Relaxed surfaces of Nb2Ni3Si (P63/mmc)

Miller indices refer to the conventional cell with roughly a = 4.9 Å, c = 7.7 Å. A slab's termination, or an adsorbate's site, needn't be the most stable one. Unless it was free, the lattice is the bulk crystal's, which may come from another functional.

A (11-22) slab (16 Nb, 24 Ni and 8 Si atoms), relaxed in RPBE:
48
Lattice="8.4851 0 0 0 9.1595 0 0 0 23.0587" pbc="T T F"
Ni 2.793 0.419 7.598
Nb 7.014 1.548 8.413
Si 4.242 2.036 8.421
Ni 7.94 4.305 8.446
Nb 5.75 6.178 8.418
Ni 0.672 8.905 8.442
Ni 4.928 8.876 8.426
Ni 3.494 4.482 8.471
Si 0.051 6.559 8.528
Nb 2.78 6.989 8.685
Nb 1.413 2.308 8.752
Ni 5.709 3.628 9.317
Ni 7.035 8.181 9.415
Nb 2.816 0.199 10.21
Nb 1.436 4.866 10.23
Ni 7.775 2.958 10.448
Si 0.014 0.643 10.536
Ni 3.53 2.951 10.465
Si 4.241 5.227 10.536
Ni 4.941 7.532 10.462
Ni 0.693 7.53 10.588
Nb 5.674 1.034 10.744
Nb 7.052 5.601 10.754
Ni 1.44 2.296 11.515
Ni 2.802 6.853 11.543
Nb 5.676 3.547 12.305
Nb 7.054 8.114 12.315
Ni 3.55 1.618 12.471
Si 0.002 3.922 12.523
Si 4.229 8.506 12.523
Ni 7.786 1.616 12.597
Ni 0.713 6.197 12.593
Ni 4.952 6.19 12.61
Nb 2.807 4.282 12.828
Nb 1.427 8.949 12.848
Ni 5.693 0.968 13.644
Ni 7.018 5.521 13.741
Nb 2.83 6.841 14.307
Nb 1.462 2.16 14.374
Si 4.191 2.589 14.53
Ni 3.571 0.244 14.617
Ni 7.8 0.272 14.633
Nb 6.978 2.971 14.641
Ni 0.749 4.667 14.588
Ni 4.788 4.843 14.612
Si 0.001 7.112 14.638
Nb 5.713 7.6 14.646
Ni 1.45 8.73 15.461

A (11-22) slab with CO added as an adsorbate (1 C, 16 Nb, 24 Ni, 1 O and 8 Si atoms), relaxed in RPBE with the first 25 atoms held:
50
Lattice="8.4851 0 0 0 9.1595 0 0 0 23.0587" pbc="T T F"
Ni 2.793 0.419 6.348
Nb 7.014 1.548 7.163
Si 4.242 2.036 7.171
Ni 7.94 4.305 7.197
Ni 3.494 4.482 7.221
Nb 5.75 6.177 7.168
Ni 0.672 8.904 7.192
Ni 4.928 8.876 7.176
Si 0.052 6.559 7.278
Nb 2.78 6.989 7.435
Nb 1.413 2.308 7.503
Ni 5.709 3.628 8.067
Ni 7.035 8.181 8.165
Nb 2.816 0.199 8.96
Nb 1.436 4.866 8.981
Ni 3.53 2.951 9.215
Ni 7.776 2.958 9.198
Ni 4.941 7.532 9.212
Si 0.014 0.643 9.286
Si 4.241 5.227 9.286
Ni 0.693 7.53 9.338
Nb 5.674 1.034 9.493
Nb 7.051 5.601 9.504
Ni 1.44 2.296 10.265
Ni 2.802 6.853 10.293
Nb 5.687 3.546 11.053
Nb 7.072 8.126 11.078
Ni 3.564 1.605 11.199
Si 8.477 3.931 11.272
Ni 0.681 6.197 11.327
Si 4.258 8.504 11.3
Ni 7.78 1.627 11.359
Ni 4.966 6.213 11.372
Nb 2.814 4.216 11.568
Nb 1.417 8.947 11.586
Ni 5.717 0.932 12.418
Ni 7.018 5.568 12.539
Nb 2.812 6.779 12.984
Nb 1.401 2.107 13.105
Si 4.186 2.596 13.263
Ni 0.757 4.651 13.315
Ni 4.835 4.814 13.337
Ni 7.908 0.283 13.387
Ni 3.507 0.36 13.36
Nb 6.951 3.019 13.399
Si 0.002 7.133 13.408
Nb 5.529 7.486 13.653
Ni 1.564 8.591 14.362
C 3.498 8.01 14.611
O 4.509 8.035 15.444

A (11-22) slab with CO added as an adsorbate (1 C, 16 Nb, 24 Ni, 1 O and 8 Si atoms), relaxed in RPBE with the first 25 atoms held:
50
Lattice="8.4851 0 0 0 9.1595 0 0 0 23.0587" pbc="T T F"
Ni 2.793 0.419 6.348
Nb 7.014 1.548 7.163
Si 4.242 2.036 7.171
Ni 7.94 4.305 7.197
Ni 3.494 4.482 7.221
Nb 5.75 6.177 7.168
Ni 0.672 8.904 7.192
Ni 4.928 8.876 7.176
Si 0.052 6.559 7.278
Nb 2.78 6.989 7.435
Nb 1.413 2.308 7.503
Ni 5.709 3.628 8.067
Ni 7.035 8.181 8.165
Nb 2.816 0.199 8.96
Nb 1.436 4.866 8.981
Ni 3.53 2.951 9.215
Ni 7.776 2.958 9.198
Ni 4.941 7.532 9.212
Si 0.014 0.643 9.286
Si 4.241 5.227 9.286
Ni 0.693 7.53 9.338
Nb 5.674 1.034 9.493
Nb 7.051 5.601 9.504
Ni 1.44 2.296 10.265
Ni 2.802 6.853 10.293
Nb 7.06 8.087 11.037
Nb 5.666 3.567 11.068
Ni 3.536 1.614 11.233
Si 0.005 3.927 11.262
Ni 0.699 6.219 11.314
Si 4.213 8.487 11.264
Ni 7.815 1.616 11.361
Ni 4.902 6.191 11.404
Nb 2.795 4.283 11.537
Nb 1.418 8.969 11.619
Ni 5.723 0.928 12.356
Ni 6.988 5.546 12.425
Nb 1.629 2.299 13.249
Ni 3.609 0.159 13.35
Si 4.296 2.49 13.283
Nb 2.823 6.603 13.274
Ni 7.813 0.264 13.375
Nb 7.042 2.977 13.378
Ni 0.589 4.78 13.364
Si 0.003 7.126 13.359
Nb 5.733 7.645 13.377
Ni 4.906 4.755 13.453
C 2.366 4.301 13.803
Ni 1.482 8.745 14.133
O 3.156 5.044 14.641

A (11-22) slab with CO added as an adsorbate (1 C, 16 Nb, 24 Ni, 1 O and 8 Si atoms), relaxed in RPBE with the first 25 atoms held:
50
Lattice="8.4851 0 0 0 9.1595 0 0 0 23.0587" pbc="T T F"
Ni 2.793 0.419 6.348
Nb 7.014 1.548 7.163
Si 4.242 2.036 7.171
Ni 7.94 4.305 7.197
Ni 3.494 4.482 7.221
Nb 5.75 6.177 7.168
Ni 0.672 8.904 7.192
Ni 4.928 8.876 7.176
Si 0.052 6.559 7.278
Nb 2.78 6.989 7.435
Nb 1.413 2.308 7.503
Ni 5.709 3.628 8.067
Ni 7.035 8.181 8.165
Nb 2.816 0.199 8.96
Nb 1.436 4.866 8.981
Ni 3.53 2.951 9.215
Ni 7.776 2.958 9.198
Ni 4.941 7.532 9.212
Si 0.014 0.643 9.286
Si 4.241 5.227 9.286
Ni 0.693 7.53 9.338
Nb 5.674 1.034 9.493
Nb 7.051 5.601 9.504
Ni 1.44 2.296 10.265
Ni 2.802 6.853 10.293
Nb 5.668 3.554 11.05
Nb 7.054 8.075 11.041
Ni 3.536 1.616 11.227
Si 8.484 3.904 11.306
Ni 0.707 6.2 11.318
Si 4.228 8.504 11.268
Ni 7.803 1.618 11.36
Ni 4.957 6.199 11.359
Nb 2.832 4.314 11.565
Nb 1.413 8.915 11.605
Ni 5.689 0.986 12.352
Ni 7.028 5.521 12.478
Nb 2.776 6.836 13.056
Nb 1.446 2.191 13.179
Ni 3.594 0.195 13.347
Si 4.204 2.582 13.264
Ni 0.794 4.747 13.312
Ni 4.803 4.829 13.343
Ni 7.692 0.224 13.444
Si 0.027 7.145 13.369
Nb 5.715 7.604 13.393
Nb 7.059 2.909 13.563
Ni 1.432 8.775 14.271
C 8.327 1.703 14.638
O 0.966 1.418 15.251
